Relaxed structures: amorphous SiO2/HfO2 with an oxide layer of 50% Ga and 50% Ra

Each slab has the added oxide between SiO2 below and HfO2 above. Learned potentials melted, quenched and relaxed it. DFT then relaxed only its middle, for up to 12 steps.

A slab (Ga4Hf24O106Ra4Si24), relaxed in r2SCAN:
162
Lattice="10.5 0 0 0 10.5 0 0 0 29" pbc="T T F"
O 10.209 9.089 5.132
O 7.659 10.104 5.122
O 9.969 1.146 5.219
O 5.818 1.536 5.237
O 5.078 9.391 5.197
O 4.571 6.675 5.313
O 2.568 8.235 5.332
O 1.618 2.688 5.482
Si 6.171 0 5.698
O 4.926 4.071 5.684
O 2.42 5.132 5.723
Si 9.177 10.267 5.652
Si 4.148 8.184 5.786
Si 1.2 8.951 5.846
O 7.561 3.459 5.871
O 1.77 10.483 5.858
Si 0.911 1.338 5.988
Si 6.017 2.934 6.076
Si 4.015 5.354 6.101
Si 1.333 4.062 6.317
O 10.188 4.301 6.324
Si 8.727 3.839 6.961
O 0.701 8.116 7.15
O 6.209 0.022 7.328
O 9.097 10.41 7.292
O 4.386 8.223 7.409
O 0.667 1.459 7.588
O 5.759 2.565 7.647
O 4.184 5.686 7.71
O 1.819 3.884 7.838
O 8.077 5.046 7.822
O 8.884 2.545 7.934
Si 9.695 1.157 8.178
Si 5.887 1.155 8.438
Si 4.749 7.035 8.469
O 6.361 6.863 8.679
Si 0.97 7.788 8.685
O 1.564 6.285 8.832
O 9.829 7.677 8.995
Si 7.265 5.619 9.121
Si 1.722 4.726 9.181
O 7.169 0.858 9.429
O 4.598 1.035 9.409
O 1.79 8.732 9.643
O 9.896 0.818 9.736
O 6.368 4.543 9.901
O 4.237 7.348 9.944
O 0.445 4.275 10.093
O 3.037 4.421 10.062
Si 9.047 7.849 10.353
O 7.852 8.915 10.41
O 8.252 6.276 10.506
Si 7.269 10.407 10.751
Ga 2.789 7.835 10.923
Si 4.785 1.137 11.048
Si 9.82 0.994 11.345
O 5.829 2.403 11.304
Si 5.967 3.98 11.392
O 5.792 10.332 11.413
O 10.181 7.98 11.461
Si 3.069 4.803 11.638
Si 0.341 3.906 11.673
O 8.307 0.594 11.784
O 10.127 2.49 11.833
O 2.603 6.297 11.941
O 3.543 1.169 11.976
O 4.609 4.554 12.086
O 0.311 10.493 12.076
Si 8.358 5.639 12.212
O 7.243 4.482 12.276
O 1.828 3.948 12.361
O 9.853 5.026 12.351
O 2.168 8.763 12.41
Si 0.56 8.952 12.48
O 8.114 6.85 13.189
O 10.414 8.505 13.865
Ra 3.825 10.334 14.14
Hf 8.627 8.138 14.773
Ra 1.315 6.004 14.946
O 0.592 0.937 15.061
O 6.867 8.843 15.4
O 7.608 1.188 15.544
Ga 9.361 0.924 15.686
O 0.071 3.84 15.668
O 2.137 8.544 15.698
O 9.486 9.533 16.064
O 9.223 6.924 16.156
Hf 1.359 2.543 16.292
O 2.877 3.939 16.288
O 2.676 0.871 16.376
Ga 6.811 10.354 16.506
Hf 1.141 9.884 16.59
O 5.09 10.449 17.081
Ra 4.24 7.72 17.27
O 10.119 1.474 17.37
Ra 8.648 4.375 17.416
Hf 8.888 7.93 17.948
O 7.229 6.748 18.031
O 2.083 5.906 18.101
O 7.735 9.813 18.193
Hf 3.731 0.92 18.291
O 7.587 2.161 18.333
O 2.076 2.489 18.27
Hf 3.331 4.294 18.257
O 0.056 9.169 18.328
O 2.529 9.725 18.271
O 4.707 2.756 18.596
O 4.874 5.472 18.645
Ga 8.87 0.886 18.788
O 9.893 6.641 18.97
O 10.401 4.099 19.552
O 5.194 8.015 19.69
O 5.153 0.571 19.751
Hf 6.33 2.426 19.8
Hf 1.029 5.936 19.779
Hf 6.352 6.267 19.752
O 10.34 0.817 19.936
Hf 6.431 9.521 19.929
Hf 1.276 9.636 19.859
Hf 0.954 2.528 19.952
O 7.117 4.329 20.177
O 2.437 0.841 20.304
O 2.426 4.258 20.261
O 1.945 7.78 20.327
O 7.737 7.91 20.337
O 7.651 0.788 20.407
O 1.166 2.562 21.976
O 6.417 2.564 21.98
O 1.171 6.064 21.978
O 6.42 6.062 21.979
O 1.169 9.566 21.978
O 6.42 9.565 21.98
O 3.695 2.564 22.177
O 8.945 2.562 22.175
O 3.699 6.062 22.176
O 8.948 6.063 22.173
O 3.698 9.564 22.176
O 8.946 9.563 22.182
Hf 2.584 0.812 22.461
Hf 7.834 0.813 22.465
Hf 2.584 4.313 22.462
Hf 7.834 4.313 22.462
Hf 2.586 7.813 22.462
Hf 7.835 7.812 22.464
Hf 5.17 2.562 23.567
Hf 10.421 2.562 23.563
Hf 5.172 6.061 23.566
Hf 10.421 6.061 23.563
Hf 5.171 9.563 23.565
Hf 10.424 9.562 23.567
O 1.219 0.814 23.935
O 6.468 0.814 23.938
O 1.216 4.312 23.933
O 6.467 4.312 23.936
O 1.218 7.814 23.934
O 6.468 7.811 23.936
O 4.026 0.813 23.988
O 9.278 0.815 23.991
O 4.025 4.313 23.991
O 9.276 4.313 23.986
O 4.028 7.813 23.988
O 9.277 7.81 23.99

A slab (Ga4Hf24O106Ra4Si24), relaxed in r2SCAN:
162
Lattice="10.5 0 0 0 10.5 0 0 0 30" pbc="T T F"
O 7.376 3.233 5.324
O 6.539 0.26 5.732
Si 7.037 1.801 6.109
O 9.09 5.178 6.224
O 6.461 5.6 6.278
Si 7.638 4.477 6.365
O 8.537 1.467 6.637
O 4.227 7.091 6.738
O 10.352 9.984 6.693
O 5.668 2.308 6.849
O 6.605 8.215 6.796
O 0.634 2.072 6.917
Si 6.073 9.755 6.948
O 10.481 7.232 6.952
Si 5.798 6.813 7.107
O 4.453 9.65 7.085
Si 9.944 0.983 7.223
O 2.06 8.692 7.219
O 3.15 3.108 7.314
O 0.946 4.693 7.326
Si 10.15 5.696 7.349
Si 0.469 8.68 7.469
Si 3.575 8.362 7.555
Si 1.544 3.213 7.655
O 7.687 3.846 7.863
Si 4.573 2.698 7.975
O 6.627 10.364 8.364
O 5.784 6.479 8.714
O 9.738 0.863 8.824
O 9.519 5.755 8.843
O 4.537 1.378 8.931
O 5.279 3.87 8.889
O 3.736 7.984 9.144
O 0.088 8.867 9.051
O 1.504 2.949 9.243
Si 6.876 3.673 9.247
Si 5.978 0.838 9.496
O 6.949 2.132 9.74
Si 10.428 10.282 9.849
Si 4.829 7.071 9.889
O 1.466 0.031 10.343
O 7.553 4.639 10.347
Si 9.107 5.221 10.312
O 1.597 5.426 10.356
Si 1.185 3.85 10.582
O 10.057 3.974 10.759
O 6.101 0.034 10.876
O 3.98 6.099 10.857
O 5.69 7.955 10.868
O 2.068 8.053 11.218
O 9.556 10.193 11.213
Si 2.431 6.458 11.31
O 9.119 6.473 11.3
Si 2.116 9.651 11.554
Si 6.247 9.164 11.742
O 1.919 3.159 11.841
O 3.506 10.211 12.027
O 7.698 8.582 12.1
Si 8.565 7.286 12.595
O 2.146 6.035 12.808
Si 9.84 9.802 12.778
O 1.035 9.974 12.84
O 4.061 1.924 12.976
O 9.842 8.197 13.125
O 5.56 9.541 13.126
Si 4.51 0.32 13.35
Si 2.633 2.715 13.264
Ra 6.086 4.334 13.601
O 8.025 6.346 13.736
O 9.037 0.161 13.863
O 3.086 4.036 14.081
O 1.625 1.851 14.174
Si 2.933 5.683 14.213
O 4.439 6.235 14.256
O 5.965 1.079 14.392
Ga 1.785 0.084 14.554
O 3.605 10.336 14.613
Ga 7.821 1.07 14.928
O 2.01 6.319 15.343
O 8.558 2.684 15.427
Ra 10.137 7.149 15.685
O 1.041 9.539 15.782
O 5.609 3.102 16.054
Ga 5.386 1.3 16.206
Ra 3.778 8.069 16.268
O 7.165 0.494 16.675
Hf 8.94 3.688 17.104
O 4.113 0.5 17.215
Ga 5.657 4.463 17.167
O 0.023 4.817 17.172
O 7.464 5.075 17.274
O 4.259 5.566 17.275
Ra 0.729 0.46 17.91
O 8.973 2.023 18.326
Hf 7.545 0.582 18.703
O 2.188 6.792 18.804
O 5.817 1.668 18.886
O 9.27 6.845 18.868
O 2.663 9.503 18.912
O 2.236 4.21 19.026
O 5.746 4.271 19.049
Hf 0.528 5.517 19.136
O 5.767 6.769 19.075
Hf 4.297 0.226 19.203
O 9.146 4.342 19.216
Hf 3.853 5.595 19.23
O 8.939 9.72 19.187
O 6.041 9.625 19.31
Hf 7.533 5.764 19.388
O 0.571 1.897 20.257
O 3.797 1.8 20.377
Hf 9.465 8.234 20.442
Hf 9.317 2.84 20.511
Hf 5.764 2.934 20.498
Hf 2.223 8.273 20.453
O 7.62 1.709 20.621
Hf 2.194 3.02 20.608
O 0.555 7.001 20.639
Hf 5.612 8.094 20.564
O 3.881 7.039 20.74
O 7.57 7.418 20.781
O 4.038 4.301 20.99
O 0.508 4.366 20.988
O 7.39 4.414 21.003
O 0.567 9.505 20.989
O 4.076 9.572 21.029
O 2.274 3.204 22.643
O 5.768 3.205 22.642
O 9.271 3.209 22.637
O 2.269 8.455 22.64
O 5.777 8.456 22.638
O 9.267 8.457 22.64
O 2.27 0.48 22.84
O 5.774 0.48 22.834
O 9.271 0.485 22.825
O 2.274 5.73 22.836
O 5.771 5.732 22.832
O 9.271 5.733 22.833
Hf 0.521 4.619 23.123
Hf 4.022 4.615 23.128
Hf 7.52 4.617 23.123
Hf 0.519 9.867 23.124
Hf 4.021 9.868 23.123
Hf 7.523 9.865 23.123
Hf 5.773 1.95 24.225
Hf 2.271 1.953 24.227
Hf 9.271 1.952 24.219
Hf 2.271 7.201 24.223
Hf 5.773 7.201 24.223
Hf 9.27 7.202 24.224
O 7.526 0.8 24.648
O 0.519 3.245 24.595
O 4.021 3.243 24.602
O 7.52 3.242 24.593
O 0.521 6.053 24.649
O 0.516 8.495 24.596
O 4.021 8.494 24.592
O 7.521 8.494 24.599
O 0.516 0.804 24.651
O 4.023 0.802 24.651
O 4.023 6.054 24.651
O 7.52 6.051 24.65

A slab (Ga4Hf24O106Ra4Si24), relaxed in r2SCAN:
162
Lattice="10.5 0 0 0 10.5 0 0 0 29" pbc="T T F"
O 6.931 1.698 5.015
O 6.355 4.455 5.245
O 7.755 9.486 5.239
O 8.863 3.273 5.364
O 6.727 7.056 5.514
O 9.401 7.14 5.602
Si 7.271 3.165 5.659
Si 6.895 0.259 5.817
O 5.298 10.439 5.819
O 0.881 2.665 5.852
O 4.234 6.1 5.929
Si 8.002 7.991 5.901
Si 5.842 5.8 6.06
O 1.516 6.285 6.068
O 3.029 1.208 6.437
Si 10.006 3.238 6.501
O 3.01 3.944 6.459
Si 10.464 6.344 6.608
Si 2.876 5.554 6.653
Si 2.219 2.569 6.771
O 10.113 4.796 6.947
Si 4.367 0.51 7.022
O 7.133 3.147 7.272
O 7.339 0.576 7.375
O 8.03 8.326 7.486
O 6.109 5.636 7.647
O 9.803 2.257 7.82
O 5.075 1.674 7.925
O 10.271 7.116 8.032
O 4.183 9.731 7.984
Si 6.678 1.872 8.142
O 2.779 5.827 8.253
O 1.797 2.549 8.351
Si 8.895 7.682 8.69
Si 0.409 1.938 8.949
Si 6.295 6.311 9.105
O 0.328 0.339 9.174
O 5.325 7.642 9.209
Si 5.048 9.241 9.323
O 7.875 6.625 9.364
O 6.547 9.877 9.551
O 7.115 1.917 9.681
Si 2.281 6.001 9.798
O 9.374 8.692 9.801
O 1.099 4.956 10.209
O 5.884 5.195 10.191
O 1.657 7.465 10.182
Si 10.048 10.034 10.332
O 0.151 2.565 10.405
Si 7.2 0.523 10.52
O 4.235 9.781 10.637
O 3.47 5.763 10.835
O 8.754 0.308 10.945
Si 0.841 3.749 11.255
O 0.639 9.571 11.437
Si 4.914 5.413 11.477
Si 1.143 8.032 11.609
O 6.276 0.537 11.834
Si 4.71 0.051 12.011
O 2.193 3.277 11.96
O 10.301 7.262 12.248
O 3.903 1.414 12.328
O 4.709 4.019 12.311
O 5.502 6.619 12.34
O 10.264 4.129 12.433
O 2.294 7.892 12.723
Si 3.55 2.951 12.786
O 8.06 1.952 13.285
O 7.53 8.94 13.326
O 4.674 9.574 13.268
Ga 10.372 5.702 13.532
Ga 9.298 8.369 13.513
Ga 8.018 0.229 13.845
Ga 9.421 2.922 13.883
Hf 5.717 7.88 13.915
O 9.873 9.999 14.039
O 1.631 5.706 14.102
Si 2.456 7.11 14.148
O 3.414 3.012 14.38
O 3.976 6.844 14.546
O 9.564 7.008 14.66
O 9.434 4.571 14.76
O 0.01 1.952 15.042
O 6.763 6.452 14.951
O 1.753 8.062 15.25
O 7.998 0.283 15.696
Ra 4.022 0.679 15.71
O 5.467 8.914 15.695
Ra 5.004 4.677 15.849
Hf 9.921 0.288 16.012
Hf 8.353 6.094 16.033
Ra 1.16 3.921 16.278
O 7.598 4.292 16.587
Si 1.395 8.588 16.724
O 1.753 10.179 16.776
O 10.271 8.733 16.918
O 7.876 7.869 17.009
Hf 6.033 8.567 17.482
O 9.426 1.508 17.635
O 2.975 2.621 17.646
O 2.175 7.615 17.83
O 6.251 1.818 17.86
O 9.608 6.2 17.901
O 5.573 6.683 17.876
Hf 7.816 3.029 18.053
O 4.844 9.956 18.407
Hf 8.989 8.316 18.632
O 7.36 9.552 18.896
O 9.513 3.563 19.148
O 1.431 4.721 19.216
O 6.878 4.281 19.26
O 10.154 9.844 19.319
Hf 6.057 0.691 19.441
Hf 2.882 3.117 19.447
O 4.044 4.83 19.399
Hf 2.606 6.396 19.476
Ra 2.472 9.938 19.494
Hf 9.793 1.246 19.593
Hf 9.945 5.395 19.649
Hf 5.914 5.86 19.643
O 8.037 6.938 20
O 7.855 1.696 20.062
O 4.366 1.836 20.125
O 1.129 1.955 20.088
O 0.806 7.089 20.152
O 4.286 7.3 20.179
O 2.648 0.625 21.778
O 6.15 0.625 21.777
O 9.646 0.619 21.775
O 2.642 5.874 21.776
O 6.149 5.876 21.773
O 9.651 5.869 21.773
O 9.648 3.145 21.97
O 2.649 3.15 21.966
O 6.148 3.151 21.964
O 2.648 8.4 21.967
O 6.148 8.402 21.965
O 9.649 8.396 21.966
Hf 0.898 2.031 22.258
Hf 4.398 2.034 22.259
Hf 7.897 2.032 22.26
Hf 0.897 7.28 22.26
Hf 4.396 7.286 22.256
Hf 7.897 7.283 22.254
Hf 2.647 4.618 23.358
Hf 6.148 4.619 23.355
Hf 9.648 4.617 23.358
Hf 2.648 9.867 23.359
Hf 6.149 9.868 23.358
Hf 9.648 9.865 23.358
O 0.896 0.657 23.73
O 4.398 0.659 23.729
O 7.898 0.659 23.734
O 0.895 5.907 23.734
O 4.396 5.91 23.726
O 7.897 5.91 23.726
O 0.899 3.466 23.784
O 4.399 3.469 23.784
O 7.895 3.469 23.784
O 0.898 8.716 23.786
O 4.399 8.717 23.786
O 7.897 8.717 23.781

A slab (Ga4Hf24O106Ra4Si24), relaxed in r2SCAN:
162
Lattice="10.5 0 0 0 10.5 0 0 0 29" pbc="T T F"
O 0.493 5.216 5.003
O 2.573 7.153 5.191
O 10.473 7.84 5.446
O 10.097 2.412 5.607
Si 1.056 6.641 5.629
O 5.292 7.533 5.711
O 3.752 9.564 5.743
O 7.954 8.522 5.856
Si 0.107 3.94 5.995
Si 3.743 7.962 6.043
O 7.368 5.939 6.071
O 5.491 1.182 6.21
Si 6.806 7.455 6.326
O 10.063 10.273 6.333
Si 9.496 8.738 6.398
O 2.925 1.389 6.482
Si 4.159 0.345 6.635
O 8.011 1.134 6.743
Si 9.605 1.288 6.715
O 1.523 3.655 6.699
O 6.892 3.44 6.863
O 9.396 4.462 6.933
Si 6.64 1.864 7.141
Si 7.82 4.749 7.096
O 1.114 6.364 7.221
Si 2.595 2.684 7.373
O 3.295 7.754 7.607
O 3.906 3.559 7.692
O 6.683 7.696 7.938
O 9.544 8.254 7.959
O 10.08 1.79 8.209
O 5.128 5.672 8.16
O 4.412 10.347 8.171
Si 2.109 6.927 8.353
O 7.615 5.301 8.615
O 6.284 1.548 8.706
O 2.072 2.208 8.809
Si 4.027 4.717 8.813
Si 6.416 6.373 8.823
O 2.709 5.619 9.098
Si 0.526 2.451 9.306
O 1.359 7.962 9.314
Si 5.185 0.562 9.434
Si 10.232 7.954 9.369
O 0.127 3.977 9.614
O 9.83 6.491 9.852
O 4.454 4.137 10.244
O 4.121 1.425 10.349
O 9.783 9.113 10.359
O 6.495 6.485 10.454
O 5.786 10.021 10.546
O 0.248 1.603 10.627
Si 10.024 5.092 10.639
O 8.54 4.743 11.164
Si 7.304 5.68 11.712
Si 4.717 4.32 11.808
O 4.543 8.095 11.834
Si 3.734 1.543 11.908
O 0.568 5.264 11.856
Si 9.776 9.425 11.931
Si 5.326 9.503 12.042
Si 0.634 1.353 12.136
O 8.597 10.476 12.144
O 6.252 4.476 12.165
O 2.184 1.792 12.364
O 0.658 10.254 12.388
O 3.839 5.514 12.479
O 4.215 0.156 12.606
O 4.338 2.914 12.562
Si 3.724 7.117 12.835
O 2.202 7.603 12.774
O 9.894 8.113 12.826
O 7.609 6.507 12.996
Ga 0.595 6.722 12.967
O 10.165 2.11 13.197
O 6.341 9.313 13.251
Ga 8.6 1.16 13.503
O 6.884 1.477 14.071
O 4.232 7.318 14.37
Ra 1.549 3.922 14.529
O 0.445 6.192 14.67
Ra 2.139 9.684 14.682
Ga 6.822 10.236 14.743
O 8.739 10.429 15.009
Ra 5.816 3.54 15.236
Ra 8.729 7.38 15.199
O 0.851 1.699 15.895
O 6.198 9.14 16.105
O 3.493 2.667 16.195
Hf 4.941 7.573 16.207
O 6.189 5.992 16.357
Hf 9.727 0.85 16.637
O 0.383 9.553 16.699
O 8.229 2.33 16.831
O 3.163 8.076 17.026
Hf 2.135 2.177 17.485
O 1.416 4.05 17.636
O 8.096 7.507 17.935
O 8.306 0.033 18.002
O 2.881 0.24 17.961
O 6.055 3.832 18.24
O 0.67 7.131 18.17
Hf 1.636 9.01 18.155
O 5.764 0.417 18.262
O 5.524 7.503 18.266
Hf 6.857 5.806 18.386
O 0.267 1.088 18.482
Hf 7.145 1.98 18.484
Hf 6.953 9.103 18.545
Ga 1.469 5.482 18.689
O 3.285 5.601 19.274
O 3.227 2.365 19.355
O 8.459 5.549 19.43
Hf 4.213 0.397 19.544
Hf 9.606 7.174 19.61
Hf 9.485 0.178 19.743
Hf 4.551 3.834 19.706
Hf 4.218 7.392 19.799
O 3.116 9.008 19.761
O 8.39 1.846 19.918
O 8.345 8.955 20.007
O 0.447 9.129 19.961
O 5.694 5.686 20.12
O 5.63 2.124 20.165
O 0.542 5.757 20.237
O 5.63 9.136 20.156
O 4.554 0.371 21.797
O 9.804 0.368 21.793
O 4.554 3.875 21.799
O 9.805 3.87 21.789
O 4.553 7.371 21.8
O 9.803 7.369 21.79
O 1.834 0.368 21.997
O 7.083 0.367 21.983
O 1.835 3.866 21.993
O 7.084 3.868 21.984
O 1.834 7.369 21.995
O 7.08 7.365 21.991
Hf 0.721 2.117 22.278
Hf 5.969 2.117 22.274
Hf 0.721 5.618 22.275
Hf 5.966 5.615 22.282
Hf 0.72 9.117 22.278
Hf 5.969 9.118 22.277
Hf 3.308 0.368 23.385
Hf 8.555 0.365 23.375
Hf 3.306 3.867 23.386
Hf 8.557 3.865 23.374
Hf 3.306 7.368 23.387
Hf 8.557 7.364 23.376
O 9.852 2.12 23.749
O 9.852 5.615 23.746
O 9.853 9.114 23.749
O 2.161 2.118 23.81
O 4.604 2.121 23.751
O 7.41 2.115 23.798
O 2.16 5.618 23.806
O 4.603 5.618 23.761
O 7.411 5.613 23.804
O 2.162 9.118 23.809
O 4.605 9.12 23.755
O 7.412 9.118 23.799

A slab (Ga4Hf24O106Ra4Si24), relaxed in r2SCAN:
162
Lattice="10.5 0 0 0 10.5 0 0 0 29" pbc="T T F"
O 1.396 0.926 5.029
O 4.021 1.155 5.071
O 2.792 8.955 5.076
O 6.609 2.054 5.225
O 0.823 3.657 5.335
Si 2.76 0.124 5.489
O 9.337 1.757 5.477
O 4.261 6.503 5.526
O 4.731 3.863 5.599
Si 0.438 2.083 5.719
Si 5.057 2.26 5.757
O 1.676 6.366 5.924
Si 2.963 7.455 5.907
O 9.622 5.495 6.136
Si 7.914 2.068 6.23
Si 0.707 5.04 6.273
Si 5.08 5.308 6.324
O 6.716 5.609 6.337
O 8.079 3.522 6.934
Si 8.201 5.135 6.906
O 2.84 0.066 7.109
O 0.707 1.94 7.301
O 7.493 1.018 7.42
O 5.08 1.998 7.37
O 3.342 8.028 7.384
O 5.368 9.921 7.684
O 1.086 4.467 7.785
O 4.499 5.243 7.854
Si 3.788 9.513 7.877
Si 6.01 0.874 8.099
O 8.447 5.785 8.363
Si 0.792 3.009 8.504
Si 4.877 5.993 9.233
O 9.9 2.974 9.324
O 5.538 7.475 9.344
O 2.028 2.678 9.5
O 9.839 7.576 9.533
O 3.392 9.495 9.484
O 6.249 0.919 9.678
Si 8.791 6.385 9.813
O 0.785 9.688 9.786
O 8.607 9.953 9.779
O 3.523 6.079 10.018
O 5.959 5.169 10.102
O 7.438 3.209 10.212
Si 9.871 9.024 10.255
O 4.416 3.204 10.461
Si 2.156 9.133 10.461
Si 7.282 10.487 10.533
Si 9.017 3.541 10.564
O 9.31 5.141 10.689
O 7.683 7.1 10.748
Si 2.79 3.2 10.845
Si 5.959 3.713 10.779
Si 6.212 7.736 10.83
O 1.846 7.586 10.931
O 6.342 9.312 11.049
O 2.026 4.62 11.258
Si 2.583 6.156 11.298
O 7.703 0.86 11.819
O 9.87 8.911 11.867
O 2.303 9.906 11.927
O 9.489 2.978 11.99
O 2.596 2.244 12.118
O 5.383 7.24 12.107
O 6.134 3.554 12.383
O 3.118 6.332 12.813
Ga 3.29 0.779 12.864
Ga 9.112 1.508 12.948
Ga 6.452 1.825 12.89
Ga 0.661 9.531 12.953
O 5.046 0.821 13.253
Si 4.504 6.961 13.474
O 10.496 0.592 13.591
O 4.033 8.415 14.136
O 7.766 1.853 14.195
O 1.373 8.575 14.346
O 5.186 6.021 14.512
O 2.813 0.254 14.614
Ra 7.4 4.719 14.772
Si 2.813 9.135 14.931
O 8.639 6.892 15.642
Ra 0.764 6.42 15.937
Ra 5.641 0.778 15.977
Ra 0.38 1.076 16.147
O 2.852 8.929 16.527
O 10.066 3.734 16.567
Si 8.313 8.069 16.646
O 6.893 8.874 16.675
O 6.574 3.154 16.752
O 9.659 9.021 16.76
O 8.285 7.533 18.271
O 4.466 2.441 18.433
O 1.381 2.502 18.429
O 1.159 7.736 18.42
O 4.766 10.247 18.433
Hf 6.242 3.74 18.514
Hf 10.117 3.837 18.468
O 4.585 4.993 18.515
O 1.318 5.069 18.46
O 4.695 7.748 18.466
O 1.138 10.275 18.491
O 8.171 4.696 18.58
Hf 2.961 8.89 18.625
Hf 6.391 8.9 18.744
O 8.178 10.159 18.657
Hf 9.997 8.962 18.833
Hf 2.951 3.683 18.998
O 9.706 2.132 19.556
O 6.586 2.166 19.776
Hf 1.2 1.109 19.985
Hf 4.669 1.069 19.976
Hf 8.194 6.177 19.999
Hf 1.18 6.399 20.038
Hf 4.715 6.378 20.013
Hf 8.162 0.972 20.104
O 2.929 7.502 20.193
O 6.539 7.461 20.164
O 9.885 7.484 20.244
O 2.947 10.232 20.342
O 2.932 2.254 20.433
O 10.008 4.96 20.433
O 2.927 4.998 20.534
O 6.402 4.976 20.473
O 6.356 10.202 20.497
O 10.004 10.26 20.523
O 1.187 0.873 22.144
O 4.697 0.873 22.146
O 8.186 0.873 22.147
O 1.191 6.124 22.144
O 4.695 6.121 22.145
O 8.189 6.123 22.145
O 1.191 3.593 22.333
O 4.693 3.591 22.335
O 8.195 3.593 22.337
O 1.187 8.844 22.348
O 4.69 8.843 22.345
O 8.185 8.842 22.346
Hf 2.942 4.707 22.622
Hf 6.443 4.709 22.622
Hf 9.942 4.707 22.623
Hf 2.938 9.955 22.628
Hf 6.438 9.96 22.634
Hf 9.935 9.956 22.631
Hf 1.189 2.12 23.727
Hf 4.691 2.12 23.729
Hf 8.191 2.121 23.731
Hf 1.187 7.366 23.734
Hf 4.689 7.367 23.733
Hf 8.185 7.367 23.735
O 2.939 0.821 24.101
O 6.439 0.825 24.11
O 9.936 0.821 24.103
O 2.94 3.263 24.147
O 6.441 3.267 24.148
O 2.938 6.067 24.1
O 6.44 6.07 24.104
O 9.939 6.069 24.102
O 9.943 3.265 24.153
O 2.938 8.51 24.156
O 6.436 8.514 24.163
O 9.935 8.511 24.158

A slab (Ga4Hf24O106Ra4Si24), relaxed in r2SCAN:
162
Lattice="10.5 0 0 0 10.5 0 0 0 29" pbc="T T F"
O 1.267 0.123 5.091
O 0.49 7.967 5.196
O 6.557 0.323 5.286
O 2.345 2.781 5.263
O 9.202 10.196 5.332
O 3.813 0.568 5.404
O 9.549 5.747 5.584
Si 2.338 1.19 5.721
O 1.743 5.409 5.749
O 5.148 8.707 5.692
Si 0.176 9.542 5.664
O 7.135 4.186 5.91
Si 5.132 10.328 5.949
O 4.388 4.452 5.977
Si 0.481 6.482 5.982
O 7.004 6.656 6.005
Si 2.765 4.144 6.119
Si 7.849 10.387 6.217
Si 8.097 5.47 6.285
Si 6.256 7.944 6.624
Si 5.749 4.013 6.8
O 7.51 8.94 6.888
O 1.971 1.234 7.305
O 0.181 9.492 7.278
O 5.652 2.505 7.354
O 7.8 0.941 7.478
O 5.297 0.058 7.574
O 0.517 6.892 7.556
O 2.685 3.723 7.689
O 8.501 5.274 7.861
O 5.387 7.601 7.954
Si 6.307 1.23 8.126
O 5.978 4.854 8.191
Si 0.326 8.301 8.346
Si 2.272 2.344 8.434
O 2.687 8.441 8.445
Si 4.06 7.8 8.986
Si 7.309 5.257 9.06
O 0.847 2.658 9.172
O 3.194 1.758 9.637
O 3.695 6.328 9.627
O 6.158 1.284 9.704
O 7.192 6.71 9.823
O 10.453 8.521 9.832
O 7.577 4.048 10.168
O 1.798 4.771 10.327
O 5.019 8.365 10.274
O 7.378 9.479 10.407
Si 0.911 3.474 10.566
O 1.2 0.258 10.743
Si 6.574 8.018 10.663
Si 7.066 0.514 10.791
O 8.394 1.485 10.832
Si 3.125 5.513 10.866
Si 2.44 1.254 11.003
O 9.935 3.78 11.055
Si 0.811 9.192 11.118
Si 8.465 3.123 11.186
O 2.274 8.559 11.193
O 4.365 4.552 11.361
O 1.695 2.554 11.686
O 3.568 0.743 12.046
O 6.247 0.617 12.218
O 6.805 7.716 12.228
O 2.658 6.137 12.288
O 10.333 9.101 12.337
Ga 2.995 7.856 12.655
O 8.315 2.939 12.793
Si 5.071 4.404 12.789
Si 4.883 1.205 12.902
O 6.59 4.852 12.958
O 4.994 2.805 13.121
O 4.462 8.605 13.516
Ra 9.534 0.505 13.604
Ga 6.258 8.322 13.824
O 4.352 5.179 14.09
Ga 7.479 3.775 14.171
O 1.967 8.309 14.157
O 4.58 0.716 14.399
O 7.142 9.585 14.791
Hf 3.137 9.786 14.766
Ra 1.191 6.043 15.115
O 6.486 6.801 15.166
O 8.781 4.611 15.305
O 7.647 2.081 15.411
Si 5.289 5.651 15.371
O 1.643 0.576 15.458
O 6.205 4.321 15.717
Ga 7.978 6.074 16.181
O 3.91 9.016 16.266
Hf 7.179 0.21 16.403
Ra 4.121 2.738 16.414
O 9.347 7.243 16.382
O 9.412 10.417 16.445
O 4.263 6.038 16.511
Hf 8.389 3.214 16.928
O 5.384 0.449 17.121
Hf 0.653 0.881 17.14
O 10.271 2.69 17.238
O 1.924 5.426 17.644
Hf 9.378 8.709 17.73
O 7.803 5.024 17.873
O 2.615 1.075 18.034
O 7.621 1.733 18.012
O 7.466 9.138 17.955
Hf 3.962 9.726 18.09
O 2.384 8.374 18.159
Hf 3.381 6.481 18.387
O 0.292 10.016 18.55
O 4.932 8.078 18.757
O 4.945 2.52 19.196
O 4.822 5.32 19.187
O 10.098 7.639 19.248
Ra 0.228 4.85 19.511
Hf 6.611 5.137 19.726
Hf 6.601 1.558 19.757
Hf 1.265 8.606 19.827
Hf 6.463 8.785 19.819
O 5.139 10.48 19.753
Hf 3.289 1.665 19.89
O 2.333 6.884 20.24
O 7.336 6.927 20.219
O 2.365 3.264 20.308
O 7.51 3.377 20.271
O 2.495 10.26 20.311
O 7.656 10.372 20.334
O 1.081 1.613 21.946
O 1.072 5.117 21.95
O 6.324 5.113 21.936
O 6.327 8.608 21.944
O 6.327 1.619 21.951
O 1.074 8.607 21.951
O 3.605 1.611 22.145
O 8.854 1.615 22.139
O 3.598 5.113 22.138
O 8.852 5.115 22.148
O 3.602 8.611 22.139
O 8.853 8.616 22.152
Hf 2.489 3.362 22.429
Hf 7.738 3.365 22.43
Hf 2.484 6.862 22.433
Hf 7.74 6.864 22.43
Hf 2.49 10.361 22.43
Hf 7.741 10.365 22.435
Hf 5.073 1.612 23.534
Hf 10.325 1.615 23.528
Hf 5.075 5.112 23.521
Hf 10.323 5.114 23.537
Hf 5.073 8.61 23.527
Hf 10.325 8.613 23.538
O 1.118 3.366 23.901
O 6.367 3.369 23.902
O 1.117 6.865 23.911
O 6.366 6.859 23.897
O 1.118 10.364 23.901
O 6.366 10.362 23.902
O 3.927 3.364 23.955
O 9.176 3.363 23.958
O 3.926 6.862 23.954
O 9.175 6.865 23.963
O 3.927 10.36 23.958
O 9.178 10.371 23.963
